Relaxed structures from a DFT study of interstitial Ni inside the layer in free-standing monolayer GaSe

They can include metastable forms and reference structures, such as a clean host or a free molecule. Learned potentials proposed many of the starting structures, and made any amorphous part.

A slab (Ga72NiSe72), relaxed in HSE06:
145
Lattice="22.6561 0 0 -11.328 19.6207 0 0 0 21" pbc="T T F"
Se -0.004 2.184 8.104
Se 3.773 2.178 8.121
Se 7.552 2.18 8.117
Se 11.329 2.18 8.118
Se 15.108 2.179 8.122
Se 18.885 2.184 8.103
Se -1.887 5.448 8.123
Se 1.889 5.45 8.118
Se 5.664 5.45 8.117
Se 13.217 5.45 8.117
Se 16.992 5.45 8.118
Se 9.44 5.45 8.118
Se -3.776 8.72 8.116
Se 0 8.72 8.116
Se 3.777 8.72 8.117
Se 7.553 8.721 8.117
Se 11.328 8.721 8.117
Se 15.104 8.721 8.117
Se -5.664 11.991 8.116
Se -1.888 11.99 8.117
Se 1.889 11.991 8.116
Se 5.665 11.99 8.118
Se 9.44 11.994 8.12
Se 13.216 11.991 8.118
Se -7.554 15.262 8.123
Se -3.776 15.26 8.117
Se 0 15.261 8.117
Se 3.779 15.262 8.122
Se 7.546 15.262 8.103
Se 11.334 15.263 8.104
Se -9.438 18.525 8.103
Se -5.664 18.532 8.118
Se -1.888 18.531 8.117
Se 1.888 18.531 8.118
Se 5.664 18.525 8.105
Se 9.44 18.531 8.08
Ga 0.038 0.021 9.265
Ga 7.552 0 9.27
Ga 11.328 0 9.27
Ga 18.844 0.023 9.267
Ga 1.882 3.268 9.27
Ga 5.663 3.27 9.27
Ga 9.44 3.27 9.27
Ga 13.217 3.27 9.271
Ga 17 3.268 9.271
Ga 20.769 3.263 9.271
Ga -3.777 6.541 9.27
Ga 0.002 6.541 9.27
Ga 3.776 6.54 9.27
Ga 7.552 6.541 9.27
Ga 11.328 6.541 9.27
Ga 15.104 6.541 9.27
Ga -5.664 9.811 9.27
Ga -1.888 9.81 9.269
Ga 1.888 9.811 9.269
Ga 5.664 9.81 9.27
Ga 9.441 9.812 9.27
Ga 13.216 9.811 9.27
Ga -7.552 13.079 9.271
Ga -3.776 13.081 9.27
Ga 0.001 13.081 9.269
Ga 3.777 13.079 9.27
Ga 7.552 13.087 9.27
Ga 11.329 13.088 9.269
Ga 9.439 16.308 9.265
Ga -5.663 16.352 9.271
Ga -1.888 16.35 9.27
Ga 1.888 16.351 9.27
Ga 5.671 16.354 9.271
Ga 13.209 16.355 9.27
Ga -7.558 19.616 9.269
Ga 3.782 19.616 9.27
Ni 9.441 18.531 10.503
Ga 0.037 0.021 11.73
Ga 7.552 0 11.726
Ga 11.328 0 11.726
Ga 18.844 0.02 11.731
Ga 1.881 3.267 11.727
Ga 5.663 3.27 11.726
Ga 9.44 3.27 11.726
Ga 13.218 3.27 11.727
Ga 16.999 3.267 11.728
Ga 20.769 3.263 11.727
Ga -3.777 6.541 11.726
Ga 0.001 6.541 11.726
Ga 3.776 6.54 11.726
Ga 7.552 6.541 11.727
Ga 11.328 6.541 11.726
Ga 15.104 6.54 11.726
Ga -5.663 9.811 11.726
Ga -1.888 9.81 11.726
Ga 1.888 9.811 11.726
Ga 5.665 9.811 11.726
Ga 9.44 9.812 11.726
Ga 13.216 9.811 11.726
Ga -7.552 13.08 11.726
Ga -3.776 13.081 11.726
Ga 0 13.081 11.726
Ga 3.777 13.079 11.726
Ga 7.551 13.088 11.727
Ga 11.33 13.088 11.727
Ga 9.441 16.309 11.73
Ga -5.663 16.351 11.726
Ga -1.888 16.35 11.726
Ga 1.887 16.351 11.726
Ga 5.671 16.355 11.727
Ga 13.21 16.354 11.726
Ga -7.558 19.616 11.727
Ga 3.782 19.617 11.727
Se -0.004 2.183 12.893
Se 3.773 2.178 12.876
Se 7.552 2.18 12.879
Se 11.329 2.18 12.879
Se 15.107 2.178 12.876
Se 18.885 2.184 12.893
Se -1.888 5.449 12.874
Se 1.889 5.45 12.878
Se 5.664 5.45 12.879
Se 9.44 5.45 12.879
Se 13.216 5.45 12.879
Se 16.992 5.45 12.878
Se -3.776 8.721 12.879
Se 0 8.72 12.879
Se 3.776 8.72 12.879
Se 7.552 8.721 12.879
Se 11.328 8.721 12.879
Se 15.105 8.72 12.879
Se -5.664 11.991 12.88
Se -1.888 11.99 12.878
Se 1.888 11.991 12.879
Se 5.665 11.99 12.879
Se 9.441 11.994 12.876
Se 13.216 11.99 12.879
Se -7.554 15.262 12.875
Se -3.776 15.26 12.879
Se 0 15.26 12.879
Se 3.778 15.261 12.874
Se 7.547 15.263 12.893
Se 11.333 15.263 12.893
Se -9.439 18.525 12.893
Se -5.664 18.531 12.879
Se -1.888 18.531 12.879
Se 1.888 18.531 12.878
Se 5.663 18.525 12.894
Se 9.44 18.531 12.92

A slab (Ga72NiSe72), relaxed in HSE06:
145
Lattice="22.6561 0 0 -11.328 19.6207 0 0 0 21" pbc="T T F"
Se 9.44 18.531 7.682
Se 3.784 2.185 8.045
Se 15.096 2.185 8.044
Se -1.888 5.447 8.049
Se 9.44 11.982 8.045
Se -7.555 15.262 8.049
Se 3.779 15.262 8.049
Se 0.005 2.174 8.084
Se 7.553 2.18 8.064
Se 11.327 2.18 8.064
Se 18.875 2.174 8.083
Se 1.887 5.447 8.059
Se 16.994 5.447 8.058
Se 5.665 5.451 8.064
Se 9.44 5.45 8.064
Se 13.216 5.451 8.064
Se -3.776 8.719 8.061
Se 0.001 8.718 8.061
Se 3.777 8.72 8.063
Se 7.552 8.72 8.064
Se 11.329 8.72 8.064
Se 15.103 8.72 8.063
Se -5.666 11.991 8.061
Se -1.888 11.991 8.06
Se 1.89 11.991 8.061
Se 5.666 11.993 8.059
Se 13.214 11.993 8.059
Se -3.777 15.262 8.061
Se 0.002 15.262 8.061
Se 7.56 15.259 8.084
Se 11.32 15.26 8.084
Se -9.443 18.538 8.084
Se -5.667 18.531 8.059
Se -1.888 18.532 8.063
Se 1.892 18.531 8.059
Se 5.667 18.538 8.083
Ga 9.44 16.457 9.103
Ga 7.644 19.568 9.103
Ga 11.236 19.568 9.103
Ga 3.785 0.017 9.215
Ga 7.55 -0.001 9.215
Ga 11.331 -0.001 9.215
Ga 15.096 0.017 9.215
Ga -1.888 3.275 9.219
Ga 1.907 3.269 9.215
Ga 5.665 3.271 9.215
Ga 9.44 3.27 9.217
Ga 13.216 3.27 9.214
Ga 16.973 3.269 9.215
Ga -3.772 6.536 9.211
Ga -0.004 6.536 9.211
Ga 3.774 6.539 9.215
Ga 7.552 6.54 9.217
Ga 11.328 6.54 9.217
Ga 15.107 6.539 9.215
Ga -5.664 9.811 9.214
Ga -1.888 9.81 9.213
Ga 1.888 9.811 9.214
Ga 5.664 9.813 9.215
Ga 9.44 9.81 9.215
Ga 13.216 9.813 9.215
Ga -7.554 13.086 9.211
Ga -3.776 13.081 9.213
Ga 0.001 13.081 9.213
Ga 3.778 13.086 9.211
Ga 7.563 13.065 9.216
Ga 11.318 13.065 9.215
Ga -9.436 16.348 9.22
Ga -5.669 16.35 9.211
Ga 1.894 16.35 9.211
Ga 5.66 16.348 9.219
Ga -1.888 16.35 9.214
Ni 9.44 18.531 10.233
Ga 3.762 0.011 11.665
Ga 15.118 0.011 11.664
Ga -1.888 3.267 11.664
Ga 1.891 3.252 11.665
Ga 5.66 3.268 11.672
Ga 9.44 3.269 11.673
Ga 13.22 3.268 11.672
Ga 16.99 3.252 11.665
Ga -3.771 6.533 11.669
Ga -0.004 6.533 11.669
Ga 3.77 6.535 11.672
Ga 7.552 6.541 11.673
Ga 11.329 6.541 11.673
Ga 15.11 6.535 11.672
Ga -5.664 9.811 11.669
Ga -1.888 9.809 11.669
Ga 1.888 9.811 11.669
Ga 5.666 9.818 11.672
Ga 9.44 9.815 11.672
Ga 13.215 9.818 11.672
Ga -7.556 13.088 11.669
Ga -3.777 13.081 11.669
Ga 0.001 13.081 11.669
Ga 3.78 13.088 11.669
Ga 7.569 13.087 11.665
Ga 11.311 13.087 11.665
Ga -9.443 16.352 11.665
Ga -5.672 16.35 11.669
Ga -1.888 16.351 11.669
Ga 1.897 16.35 11.669
Ga 5.667 16.352 11.664
Ga 9.44 16.587 11.749
Ga 7.757 19.502 11.75
Ga 11.124 19.503 11.75
Ga -3.783 19.618 11.672
Ga 0.008 19.618 11.672
Se -0.009 2.139 12.771
Se 18.889 2.139 12.771
Se 3.775 2.18 12.833
Se 7.55 2.179 12.823
Se 11.33 2.179 12.823
Se 15.105 2.18 12.833
Se -1.888 5.444 12.826
Se 1.88 5.437 12.82
Se 5.662 5.449 12.823
Se 13.218 5.449 12.823
Se 17 5.436 12.819
Se 9.44 5.45 12.826
Se -3.776 8.717 12.819
Se 0 8.717 12.819
Se 3.776 8.72 12.821
Se 7.552 8.723 12.823
Se 11.328 8.723 12.823
Se 15.104 8.72 12.821
Se -5.667 11.992 12.819
Se -1.888 11.99 12.821
Se 1.892 11.992 12.819
Se 5.672 12.004 12.819
Se 9.44 11.991 12.833
Se 13.208 12.004 12.82
Se -7.558 15.264 12.827
Se -3.779 15.263 12.819
Se 0.003 15.263 12.819
Se 3.782 15.264 12.827
Se 7.584 15.29 12.771
Se 11.297 15.29 12.771
Se -9.48 18.544 12.771
Se -5.68 18.531 12.82
Se -1.888 18.531 12.821
Se 1.904 18.531 12.819
Se 5.705 18.543 12.771
Se 9.44 18.531 13.318

A slab (Ga72NiSe72, charge -1, net moment 1 μB), relaxed in r2SCAN+rVV10:
145
Lattice="22.5035 0 0 -11.2517 19.4886 0 0 0 21" pbc="T T F"
Se 9.378 18.305 7.573
Se 7.445 15.152 7.741
Se 11.309 15.152 7.742
Se 3.754 2.162 7.827
Se 7.502 2.163 7.847
Se 11.253 2.164 7.847
Se 15 2.163 7.827
Se -1.874 5.401 7.833
Se 1.87 5.398 7.839
Se 5.625 5.412 7.842
Se 9.377 5.413 7.839
Se 13.129 5.412 7.842
Se 16.885 5.399 7.839
Se -3.748 8.652 7.838
Se -0.001 8.652 7.838
Se 3.746 8.652 7.835
Se 7.5 8.664 7.828
Se 11.254 8.664 7.828
Se 15.009 8.652 7.835
Se -5.618 11.904 7.831
Se -1.875 11.905 7.841
Se 1.869 11.904 7.831
Se 5.615 11.901 7.822
Se 9.377 11.923 7.808
Se 13.139 11.901 7.822
Se -7.486 15.161 7.829
Se -3.745 15.157 7.84
Se -0.004 15.157 7.84
Se 3.736 15.161 7.828
Se -5.628 18.405 7.843
Se -1.875 18.405 7.85
Se 1.879 18.405 7.842
Se -0.007 2.143 7.864
Se 18.762 2.144 7.863
Se -9.386 18.412 7.88
Se 5.637 18.412 7.879
Ga 7.499 13.037 8.949
Ga 11.256 13.037 8.949
Ga 3.748 0.005 9.007
Ga 15.007 0.005 9.006
Ga 1.876 3.227 9.002
Ga 5.618 3.244 9
Ga 9.377 3.249 9.001
Ga 13.137 3.244 8.999
Ga 16.879 3.227 9.001
Ga 20.63 3.239 9.019
Ga -3.743 6.483 8.997
Ga -0.006 6.483 8.998
Ga 3.741 6.489 8.997
Ga 7.501 6.503 8.993
Ga 11.253 6.504 8.993
Ga 15.014 6.489 8.997
Ga -5.623 9.741 8.993
Ga -1.874 9.737 8.997
Ga 1.874 9.741 8.993
Ga 5.622 9.749 8.987
Ga 13.133 9.749 8.987
Ga 9.377 9.767 8.975
Ga -7.498 12.996 8.983
Ga -3.751 12.99 8.997
Ga 0.002 12.99 8.997
Ga 3.75 12.996 8.982
Ga 9.376 16.126 9.029
Ga -5.626 16.235 9
Ga -1.875 16.235 9.003
Ga 1.877 16.235 8.999
Ga 5.644 16.219 8.987
Ga 13.11 16.218 8.987
Ga 7.599 19.424 8.953
Ga 11.156 19.425 8.955
Ga -3.757 19.483 9.005
Ga 0.008 19.483 9.005
Ni 9.377 18.36 10.041
Ga 3.712 0.003 11.431
Ga 15.042 0.003 11.43
Ga 1.853 3.207 11.427
Ga 5.613 3.242 11.432
Ga 9.377 3.249 11.432
Ga 13.142 3.242 11.432
Ga 16.902 3.207 11.427
Ga 20.629 3.224 11.444
Ga -3.743 6.482 11.43
Ga -0.007 6.482 11.43
Ga 3.74 6.49 11.428
Ga 7.501 6.506 11.424
Ga 11.254 6.507 11.424
Ga 15.015 6.49 11.428
Ga -5.626 9.744 11.424
Ga -1.874 9.738 11.428
Ga 1.877 9.743 11.424
Ga 5.631 9.765 11.417
Ga 9.377 9.772 11.406
Ga 13.124 9.765 11.418
Ga -7.507 12.999 11.414
Ga -3.754 12.992 11.429
Ga 0.005 12.992 11.429
Ga 3.758 12.999 11.414
Ga 7.534 13.073 11.379
Ga 11.221 13.071 11.379
Ga -5.634 16.24 11.43
Ga -1.875 16.236 11.434
Ga 1.886 16.24 11.43
Ga 5.653 16.237 11.417
Ga 13.101 16.237 11.418
Ga -3.764 19.482 11.437
Ga 0.015 19.482 11.437
Ga 9.379 16.593 11.618
Ga 7.822 19.276 11.628
Ga 10.932 19.278 11.627
Se 9.377 11.939 12.546
Se -9.421 18.401 12.55
Se -0.012 2.115 12.557
Se 18.767 2.114 12.557
Se 3.745 2.164 12.6
Se 7.499 2.166 12.587
Se 11.256 2.166 12.587
Se 15.01 2.164 12.599
Se -1.875 5.408 12.595
Se 1.869 5.394 12.58
Se 5.626 5.416 12.581
Se 9.377 5.42 12.583
Se 13.129 5.416 12.581
Se 16.886 5.394 12.579
Se -3.752 8.656 12.582
Se 0.003 8.656 12.583
Se 3.756 8.665 12.579
Se 7.507 8.676 12.573
Se 11.247 8.676 12.573
Se 14.999 8.665 12.579
Se -5.631 11.908 12.58
Se -1.874 11.907 12.584
Se 1.883 11.909 12.58
Se 5.651 11.939 12.551
Se 13.104 11.939 12.551
Se -7.506 15.156 12.578
Se -3.753 15.156 12.589
Se 0.004 15.156 12.589
Se 3.757 15.156 12.578
Se 7.531 15.204 12.578
Se 11.224 15.202 12.579
Se -5.646 18.406 12.589
Se -1.875 18.405 12.589
Se 1.897 18.406 12.589
Se 5.67 18.401 12.551
Se 9.378 18.497 13.427

A slab (Ga72NiSe72, charge -1, net moment 1 μB), relaxed in r2SCAN+rVV10:
145
Lattice="22.5035 0 0 -11.2517 19.4886 0 0 0 21" pbc="T T F"
Se 9.378 18.376 7.568
Se -0.024 2.126 8.444
Se 18.777 2.127 8.443
Se 3.738 2.153 8.438
Se 7.496 2.161 8.437
Se 11.258 2.161 8.437
Se 15.016 2.153 8.438
Se -1.875 5.413 8.432
Se 1.865 5.388 8.441
Se 5.621 5.406 8.434
Se 9.377 5.409 8.431
Se 13.132 5.405 8.433
Se 16.888 5.388 8.441
Se -3.751 8.658 8.431
Se 0.001 8.658 8.431
Se 3.751 8.659 8.431
Se 7.502 8.663 8.431
Se 11.252 8.663 8.431
Se 15.003 8.659 8.431
Se -5.629 11.91 8.432
Se -1.875 11.909 8.435
Se 1.879 11.911 8.432
Se 5.639 11.928 8.434
Se 9.377 11.918 8.419
Se 13.115 11.928 8.433
Se -7.505 15.161 8.431
Se -3.753 15.161 8.436
Se 0.003 15.161 8.436
Se 3.755 15.161 8.432
Se -9.433 18.413 8.449
Se -5.655 18.408 8.45
Se -1.875 18.405 8.437
Se 1.905 18.408 8.45
Se 5.683 18.413 8.449
Se 7.528 15.199 8.458
Se 11.226 15.199 8.457
Ga 9.377 16.623 9.374
Ga 7.836 19.32 9.382
Ga 10.918 19.319 9.382
Ga 1.844 3.199 9.602
Ga 5.61 3.236 9.594
Ga 9.377 3.241 9.59
Ga 13.144 3.236 9.594
Ga 16.91 3.199 9.602
Ga 20.628 3.229 9.586
Ga -3.747 6.487 9.591
Ga -0.003 6.487 9.591
Ga 3.738 6.485 9.587
Ga 7.497 6.494 9.587
Ga 11.256 6.494 9.587
Ga 15.015 6.485 9.587
Ga -5.625 9.744 9.588
Ga -1.875 9.739 9.588
Ga 1.875 9.744 9.588
Ga 5.627 9.758 9.584
Ga 9.377 9.759 9.584
Ga 13.127 9.758 9.584
Ga -7.508 13.002 9.588
Ga -3.754 12.994 9.59
Ga 0.004 12.994 9.59
Ga 3.757 13.002 9.588
Ga 7.525 13.034 9.589
Ga 11.229 13.033 9.589
Ga -5.638 16.24 9.595
Ga -1.875 16.239 9.594
Ga 1.888 16.24 9.595
Ga 5.642 16.258 9.588
Ga 13.111 16.258 9.588
Ga -7.566 19.48 9.609
Ga -3.765 19.48 9.593
Ga 0.015 19.48 9.593
Ga 3.816 19.48 9.609
Ni 9.377 18.421 10.959
Ga 1.859 3.233 12.029
Ga 5.613 3.238 12.025
Ga 9.377 3.243 12.021
Ga 13.14 3.238 12.025
Ga 16.894 3.233 12.029
Ga 20.628 3.24 12.016
Ga -3.746 6.494 12.022
Ga -0.004 6.494 12.022
Ga 3.744 6.492 12.018
Ga 7.498 6.494 12.017
Ga 11.255 6.494 12.017
Ga 15.009 6.492 12.018
Ga -5.624 9.744 12.019
Ga -1.875 9.741 12.02
Ga 1.874 9.744 12.019
Ga 5.626 9.752 12.015
Ga 9.377 9.754 12.016
Ga 13.127 9.753 12.015
Ga -7.502 12.997 12.019
Ga -3.753 12.992 12.022
Ga 0.002 12.992 12.022
Ga 3.752 12.997 12.019
Ga 7.511 13.002 12.014
Ga 11.242 13.002 12.014
Ga -5.632 16.237 12.027
Ga -1.875 16.238 12.025
Ga 1.882 16.237 12.027
Ga -9.374 16.251 12.016
Ga 5.624 16.252 12.017
Ga 9.376 16.332 12.041
Ga -7.527 19.477 12.037
Ga -3.757 19.482 12.024
Ga 0.007 19.482 12.023
Ga 3.777 19.477 12.038
Ga 7.511 19.474 12.017
Ga 11.24 19.472 12.018
Se -0.011 2.173 13.187
Se 3.745 2.162 13.194
Se 7.5 2.163 13.18
Se 11.253 2.163 13.18
Se 15.008 2.162 13.194
Se 18.764 2.174 13.188
Se -1.875 5.417 13.181
Se 1.875 5.414 13.18
Se 5.624 5.412 13.176
Se 9.377 5.412 13.175
Se 13.129 5.412 13.176
Se 16.879 5.414 13.179
Se -3.751 8.663 13.18
Se 0.002 8.663 13.18
Se 3.753 8.663 13.174
Se 7.502 8.662 13.171
Se 11.252 8.662 13.171
Se 15 8.663 13.174
Se -5.627 11.907 13.178
Se -1.875 11.908 13.177
Se 1.877 11.907 13.178
Se 5.63 11.914 13.175
Se 9.377 11.909 13.187
Se 13.123 11.914 13.175
Se -7.501 15.151 13.186
Se -3.75 15.155 13.183
Se 0 15.155 13.183
Se 3.75 15.151 13.186
Se 7.508 15.167 13.154
Se 11.245 15.167 13.154
Se -9.37 18.385 13.212
Se -5.627 18.403 13.184
Se -1.875 18.405 13.181
Se 1.876 18.403 13.184
Se 5.619 18.385 13.213
Se 9.375 18.439 13.432

A slab (Ga72NiSe72, charge -1, net moment 1 μB), relaxed in HSE06:
145
Lattice="22.6561 0 0 -11.328 19.6207 0 0 0 21" pbc="T T F"
Se 9.442 18.414 7.577
Se 7.479 15.249 7.733
Se 11.402 15.248 7.73
Se 3.78 2.178 7.846
Se 15.101 2.177 7.848
Se 3.769 8.71 7.85
Se 7.55 8.722 7.843
Se 11.33 8.722 7.843
Se -5.654 11.984 7.846
Se 1.879 11.985 7.846
Se 5.65 11.981 7.836
Se 9.44 12.003 7.819
Se 13.23 11.98 7.835
Se -7.532 15.265 7.842
Se 3.757 15.265 7.845
Se 18.888 2.15 7.887
Se -0.007 2.15 7.885
Se 7.552 2.179 7.865
Se 11.329 2.179 7.865
Se -1.888 5.433 7.85
Se 1.881 5.434 7.854
Se 5.663 5.448 7.859
Se 9.44 5.449 7.856
Se 13.218 5.448 7.859
Se 16.999 5.433 7.856
Se -3.773 8.709 7.854
Se -0.003 8.71 7.854
Se 15.111 8.71 7.85
Se -1.888 11.986 7.856
Se -3.77 15.261 7.857
Se -0.005 15.261 7.858
Se -9.452 18.54 7.899
Se -5.668 18.532 7.86
Se -1.888 18.532 7.868
Se 1.893 18.532 7.863
Se 5.678 18.541 7.904
Ga 7.549 13.131 8.949
Ga 11.332 13.131 8.948
Ga 3.772 0.007 9.02
Ga 15.109 0.007 9.023
Ga 1.887 3.249 9.012
Ga 16.994 3.249 9.014
Ga 5.656 3.267 9.011
Ga 9.44 3.271 9.013
Ga 13.224 3.267 9.011
Ga 20.768 3.255 9.031
Ga -3.768 6.525 9.007
Ga -0.007 6.526 9.007
Ga 3.765 6.533 9.005
Ga 7.551 6.549 9.003
Ga 11.329 6.548 9.003
Ga 15.115 6.533 9.006
Ga -5.66 9.806 9.002
Ga -1.888 9.803 9.006
Ga 1.885 9.807 9.001
Ga 5.658 9.816 8.995
Ga 9.44 9.835 8.981
Ga 13.222 9.816 8.995
Ga -7.549 13.084 8.988
Ga -3.776 13.079 9.006
Ga 0 13.079 9.006
Ga 3.774 13.084 8.99
Ga 9.441 16.225 9.016
Ga -5.663 16.346 9.008
Ga -1.888 16.347 9.014
Ga 1.888 16.346 9.011
Ga 5.683 16.325 8.993
Ga 13.198 16.325 8.989
Ga 7.669 19.542 8.953
Ga 11.216 19.542 8.952
Ga -3.783 19.617 9.016
Ga 0.007 19.617 9.017
Ni 9.442 18.488 10.062
Ga 5.668 9.833 11.449
Ga 9.44 9.841 11.436
Ga 13.212 9.833 11.449
Ga 3.783 13.089 11.446
Ga 15.097 13.089 11.445
Ga 7.585 13.166 11.405
Ga 11.295 13.166 11.404
Ga 5.696 16.347 11.448
Ga 13.184 16.348 11.444
Ga 3.739 0.003 11.468
Ga 15.141 0.003 11.471
Ga 1.866 3.236 11.462
Ga 17.014 3.236 11.464
Ga 20.769 3.245 11.48
Ga 5.651 3.266 11.468
Ga 9.44 3.272 11.468
Ga 13.229 3.266 11.469
Ga -3.769 6.528 11.464
Ga -0.007 6.528 11.464
Ga 3.765 6.538 11.462
Ga 15.115 6.537 11.462
Ga 7.551 6.553 11.458
Ga 11.329 6.553 11.458
Ga -5.665 9.811 11.458
Ga -1.888 9.806 11.462
Ga 1.889 9.811 11.457
Ga -3.78 13.08 11.462
Ga 0.004 13.08 11.463
Ga -1.888 16.347 11.469
Ga -5.675 16.35 11.463
Ga 1.899 16.35 11.466
Ga -3.79 19.616 11.473
Ga 0.013 19.616 11.474
Ga 9.44 16.697 11.639
Ga 7.862 19.418 11.65
Ga 11.02 19.421 11.651
Se -0.009 2.135 12.585
Se 18.89 2.133 12.583
Se 3.77 2.18 12.626
Se 7.549 2.182 12.617
Se 11.331 2.182 12.618
Se 15.11 2.181 12.628
Se -1.888 5.446 12.622
Se 1.882 5.436 12.608
Se 16.999 5.436 12.609
Se 5.664 5.456 12.609
Se 9.44 5.459 12.611
Se 13.216 5.456 12.609
Se -3.778 8.717 12.61
Se 0.002 8.717 12.609
Se 3.781 8.726 12.605
Se 7.558 8.738 12.598
Se 11.322 8.738 12.598
Se 15.099 8.726 12.605
Se -5.671 11.991 12.606
Se -1.888 11.989 12.611
Se 1.895 11.991 12.607
Se 5.69 12.022 12.573
Se 9.44 12.025 12.564
Se 13.19 12.022 12.572
Se -7.561 15.26 12.6
Se -3.78 15.259 12.616
Se 0.003 15.259 12.617
Se 3.785 15.26 12.603
Se 7.582 15.306 12.606
Se 11.299 15.305 12.604
Se -9.484 18.524 12.576
Se -5.684 18.53 12.618
Se -1.888 18.531 12.618
Se 1.907 18.53 12.62
Se 5.709 18.525 12.576
Se 9.442 18.65 13.423

A slab (Ga72NiSe72, charge -2), relaxed in r2SCAN+rVV10:
145
Lattice="22.5035 0 0 -11.2517 19.4886 0 0 0 21" pbc="T T F"
Se 0.054 2.143 8.01
Se -1.904 5.519 7.973
Se 5.52 18.378 7.972
Se 9.421 18.371 8.007
Se 3.759 2.144 8.143
Se 7.494 2.157 8.118
Se 11.218 2.166 8.104
Se 14.933 2.166 8.059
Se 1.864 5.39 8.147
Se 5.616 5.404 8.12
Se 9.361 5.416 8.117
Se 13.106 5.426 8.111
Se 16.844 5.473 8.06
Se -3.759 8.681 8.116
Se 0.011 8.672 8.107
Se 3.75 8.658 8.11
Se 7.497 8.665 8.122
Se 11.243 8.675 8.118
Se 14.986 8.69 8.105
Se -5.618 11.911 8.11
Se -1.869 11.911 8.108
Se 1.88 11.907 8.112
Se 5.629 11.911 8.11
Se 9.38 11.924 8.118
Se 13.131 11.921 8.117
Se -7.486 15.14 8.126
Se -3.736 15.15 8.117
Se 3.748 15.144 8.105
Se 0.003 15.152 8.107
Se 7.516 15.179 8.146
Se 11.275 15.164 8.144
Se -9.377 18.408 8.081
Se -5.603 18.402 8.127
Se -1.872 18.399 8.11
Se 1.854 18.405 8.115
Se 18.683 2.207 8.178
Ga 15.009 0.008 9.236
Ga 16.801 3.292 9.218
Ga -1.689 3.371 9.194
Ga -0.043 6.479 9.247
Ga 18.751 6.486 9.237
Ga 5.619 16.286 9.246
Ga -9.355 16.358 9.244
Ga 7.487 19.269 9.191
Ga -7.591 19.412 9.244
Ga 11.239 0 9.27
Ga 1.829 3.173 9.281
Ga 5.608 3.225 9.281
Ga 9.354 3.242 9.274
Ga 13.1 3.243 9.253
Ga 3.733 6.485 9.272
Ga 7.482 6.492 9.275
Ga 11.236 6.506 9.27
Ga 14.994 6.522 9.254
Ga -1.868 9.743 9.262
Ga 1.877 9.742 9.27
Ga 5.617 9.75 9.271
Ga -5.632 9.756 9.27
Ga 9.37 9.765 9.274
Ga 13.121 9.768 9.273
Ga -7.488 13.003 9.276
Ga -3.745 12.989 9.27
Ga 0.004 12.99 9.268
Ga 3.754 12.993 9.269
Ga 7.502 13.013 9.271
Ga 11.264 13.02 9.279
Ga -5.627 16.241 9.264
Ga -1.87 16.238 9.269
Ga 1.881 16.235 9.261
Ga 9.417 16.321 9.28
Ga -3.753 19.473 9.277
Ga 21.508 0.574 9.705
Ni 19.525 1.718 10.372
Ga 16.812 3.286 11.643
Ga 11.26 0 11.698
Ga 15.056 0.01 11.676
Ga -1.641 3.205 11.654
Ga 1.855 3.191 11.724
Ga 5.626 3.232 11.708
Ga 9.365 3.242 11.704
Ga 13.113 3.24 11.684
Ga 18.772 6.446 11.677
Ga -0.05 6.456 11.685
Ga 3.74 6.489 11.7
Ga 7.487 6.493 11.706
Ga 11.243 6.502 11.699
Ga 15.003 6.513 11.685
Ga -5.621 9.737 11.698
Ga -1.866 9.733 11.692
Ga 1.875 9.736 11.7
Ga 5.618 9.749 11.703
Ga 9.373 9.76 11.706
Ga 13.127 9.758 11.703
Ga -7.481 12.98 11.706
Ga -3.739 12.982 11.702
Ga 0.008 12.988 11.7
Ga 3.758 12.998 11.699
Ga 7.502 13.006 11.699
Ga 11.266 13 11.706
Ga -9.335 16.249 11.683
Ga -5.61 16.232 11.698
Ga -1.861 16.236 11.702
Ga 1.891 16.239 11.691
Ga 5.635 16.305 11.685
Ga 9.416 16.288 11.723
Ga 7.659 19.304 11.651
Ga -7.487 19.45 11.683
Ga -3.73 19.478 11.706
Ga -11.149 19.427 11.768
Se 18.713 2.188 12.646
Se 14.968 2.167 12.847
Se 1.863 5.408 12.828
Se 13.122 5.417 12.837
Se 16.859 5.442 12.847
Se -3.743 8.636 12.826
Se 0.004 8.647 12.844
Se 3.765 15.163 12.844
Se 7.5 15.171 12.826
Se 1.901 18.412 12.825
Se 3.778 2.14 12.859
Se 7.508 2.158 12.873
Se 11.242 2.167 12.858
Se -1.89 5.394 12.885
Se 5.619 5.409 12.866
Se 9.37 5.415 12.86
Se 3.751 8.66 12.864
Se 7.497 8.665 12.858
Se 11.248 8.667 12.859
Se 14.996 8.67 12.859
Se -5.605 11.893 12.869
Se -1.863 11.899 12.858
Se 1.882 11.906 12.856
Se 5.628 11.911 12.863
Se 9.377 11.919 12.866
Se 13.137 11.908 12.873
Se -7.468 15.132 12.864
Se -3.728 15.145 12.859
Se 11.288 15.147 12.857
Se 0.016 15.153 12.857
Se -5.587 18.391 12.865
Se -1.85 18.397 12.869
Se 5.636 18.429 12.884
Se 0.078 2.152 13.024
Se -9.258 18.339 12.966
Se 9.425 18.344 13.028
